Relaxed surfaces of LaIrIn4 (Pmma)

Miller indices refer to the conventional cell with roughly a = 8.7 Å, b = 4.3 Å, c = 7.7 Å. A slab's termination, or an adsorbate's site, needn't be the most stable one. Unless it was free, the lattice is the bulk crystal's, which may come from another functional.

A (211) slab (32 In, 8 Ir and 8 La atoms), relaxed in r2SCAN:
48
Lattice="8.7399 0 0 -4.1987 11.4122 0 0 0 25.9488" pbc="T T F"
In 0.617 3.886 7.771
In 5.033 1.105 8.103
Ir 7.804 1.757 8.318
In 6.259 3.951 8.323
In 3.124 10.485 8.448
In -0.038 9.539 8.46
La 2.549 7.029 8.564
In -0.826 6.55 8.745
In -3.117 8.59 8.933
La 1.613 0.741 9.052
In 3.274 3.738 9.477
Ir 5.076 5.959 9.624
In 7.222 1.144 10.819
Ir 1.349 10.274 10.764
La 0.202 4.16 11.172
In 4.192 1.096 11.303
In 0.83 7.648 11.402
In -1.476 9.841 11.391
In 5.639 3.834 11.594
In -2.212 6.835 11.62
In 3.262 5.907 11.763
La 3.933 9.305 11.864
Ir 2.842 3.147 12.31
In 1.038 0.993 12.457
In 0.89 10.076 13.491
Ir -0.914 7.922 13.639
La 6.735 1.764 14.084
In -1.333 5.162 14.186
In 4.141 4.233 14.329
In 5.029 7.234 14.355
In 1.098 3.42 14.547
In 3.404 1.227 14.558
In -2.263 9.973 14.646
La 1.727 6.909 14.777
In 3.446 9.924 15.13
Ir 0.579 0.795 15.185
Ir 5.592 5.109 16.324
In -1.346 7.331 16.471
La 0.315 10.328 16.896
In 5.045 2.478 17.015
In 2.755 4.518 17.204
La -0.621 4.04 17.385
In 7.545 0.584 17.501
In 1.966 1.53 17.488
In 4.409 7.117 17.626
Ir 2.864 9.311 17.631
In -3.105 9.963 17.846
In 1.311 7.183 18.178

A (011) slab (24 In, 6 Ir and 6 La atoms), relaxed in r2SCAN:
36
Lattice="8.4548 0 0 0 8.7399 0 0 0 27.9797" pbc="T T F"
La 2.114 6.075 8.168
In 2.114 1.048 8.353
In 4.784 8.023 9.396
In 7.898 8.023 9.396
Ir 2.114 3.68 9.559
In 4.422 2.431 9.761
In 8.26 2.431 9.761
Ir 6.341 1.028 10.936
In 0.443 5.452 10.944
In 3.784 5.452 10.944
In 6.341 3.825 11.74
La 2.114 8.447 11.729
In 2.114 3.039 12.243
La 6.341 7.094 12.524
In 4.734 1.409 13.182
In 7.948 1.409 13.182
Ir 2.114 5.927 13.266
In 0 4.541 13.99
In 4.227 4.541 13.99
Ir 6.341 3.155 14.714
In 0.507 7.673 14.798
In 3.72 7.673 14.798
La 2.114 1.988 15.456
In 6.341 6.044 15.737
In 2.114 5.257 16.24
La 6.341 0.635 16.251
In 4.67 3.631 17.036
In 8.012 3.631 17.036
Ir 2.114 8.054 17.044
In 0.195 6.651 18.219
In 4.033 6.651 18.219
Ir 6.341 5.403 18.421
In 0.557 1.059 18.584
In 3.67 1.059 18.584
In 6.341 8.034 19.627
La 6.341 3.007 19.812

A (112) slab (64 In, 16 Ir and 16 La atoms), relaxed in r2SCAN:
96
Lattice="11.6584 0 0 -4.8498 17.8592 0 0 0 26.5215" pbc="T T F"
In 6.587 14.075 7.882
In 0.283 4.381 8.44
In 3.59 13.316 8.456
In 4.939 7.465 8.681
In -3.387 16.398 8.68
In 6.53 0.268 8.792
In 3.201 1.067 8.766
In -1.675 9.162 8.792
In 6.66 9.976 8.794
In 0.094 1.483 9.104
Ir 7.691 7.633 9.094
In 3.563 10.429 9.144
Ir -0.6 16.587 9.122
La 8.609 2.963 9.214
In 5.146 3.311 9.176
La 0.425 11.902 9.245
In -2.944 12.136 9.173
La 1.473 7.554 9.272
La 4.787 16.601 9.305
Ir 5.803 12.265 9.722
Ir 2.32 3.331 9.772
In 9.937 6.218 9.887
In 1.653 15.195 9.957
In -1.556 14.515 10.342
In 6.747 5.579 10.355
In 3.594 5.454 10.927
In 6.998 14.39 11.049
Ir -0.396 8.395 11.396
In 8.243 8.438 11.535
Ir 2.957 17.316 11.491
In -0.025 17.396 11.559
In 10.018 1.207 11.711
In 6.708 1.898 11.702
In 1.789 10.136 11.688
In -1.539 10.802 11.743
La 0.451 3.919 11.879
La 3.854 12.881 11.88
In 3.619 2.474 12.041
La 4.919 8.507 12.01
In 7.031 11.392 12.029
La -3.349 17.513 11.952
In 8.759 4.166 12.316
In 0.482 13.125 12.341
Ir 5.749 4.281 12.473
Ir -2.475 13.197 12.486
In 1.769 7.11 12.749
In 5.148 16.056 12.775
In -1.425 6.77 13.207
In 1.939 15.712 13.314
In 7.024 6.426 13.746
In -1.255 15.371 13.773
Ir 11.273 0.341 14.049
Ir 2.988 9.284 14.036
In 8.262 0.456 14.206
In 0.031 9.356 14.18
In 1.744 2.148 14.48
In 5.141 11.089 14.492
La 7.252 13.975 14.511
La 4.912 0.703 14.643
La 3.862 4.969 14.569
La 8.318 9.6 14.641
In 10.313 2.724 14.82
In 7.003 3.415 14.811
In 2.052 11.679 14.778
In -1.276 12.346 14.834
In 0.538 5.086 14.962
Ir 9.215 5.165 15.031
In 3.928 14.044 14.987
Ir 0.91 14.086 15.125
In 5.174 8.091 15.472
In -3.08 17.028 15.595
In 2.07 7.966 16.18
In 5.425 16.903 16.166
In -1.14 7.287 16.565
In 2.234 16.264 16.634
Ir 3.043 1.291 16.749
Ir 6.368 10.216 16.799
La 7.385 5.88 17.217
La -0.96 14.927 17.25
In 0.217 1.311 17.345
La 8.412 1.659 17.307
In 3.457 10.346 17.348
La 0.088 10.58 17.277
In 5.269 3.139 17.417
Ir 1.114 5.894 17.399
In -3.049 12.052 17.377
Ir 4.48 14.849 17.427
In -1.167 4.355 17.729
In 5.512 12.505 17.727
In 2.188 13.32 17.729
In 2.162 3.555 17.755
In 3.9 6.084 17.841
In 7.233 15.017 17.841
In 5.08 0.242 18.082
In 8.582 9.166 18.066
In 5.585 8.406 18.639

A (010) slab (24 In, 6 Ir and 6 La atoms), relaxed in r2SCAN with the first 12 atoms held:
36
Lattice="7.5194 0 0 0 8.4548 0 0 0 26.7767" pbc="T T F"
In 0 0 12.275
La 2.934 2.114 12.275
Ir 5.972 2.114 12.275
In 0 4.227 12.275
Ir 1.547 6.341 12.275
La 4.586 6.341 12.275
In 5.163 0.544 14.502
In 0.425 2.114 14.502
In 5.163 3.683 14.502
In 2.356 4.771 14.502
In 7.094 6.341 14.502
In 2.356 7.911 14.502
In 0 0 7.393
In 0 4.227 7.393
La 3.189 2.114 7.869
La 4.331 6.341 7.869
Ir 5.965 2.114 8.052
Ir 1.554 6.341 8.052
In 0.469 2.114 9.957
In 7.05 6.341 9.957
In 5.222 0.457 10.08
In 5.222 3.77 10.08
In 2.298 4.684 10.08
In 2.298 7.998 10.08
Ir 5.93 2.114 16.629
Ir 1.589 6.341 16.629
In 0 0 16.834
La 2.918 2.114 16.807
In 0 4.227 16.834
La 4.601 6.341 16.807
In 5.269 0.544 18.962
In 5.269 3.684 18.962
In 2.25 4.771 18.962
In 2.25 7.911 18.962
In 0.44 2.114 19.29
In 7.079 6.341 19.29
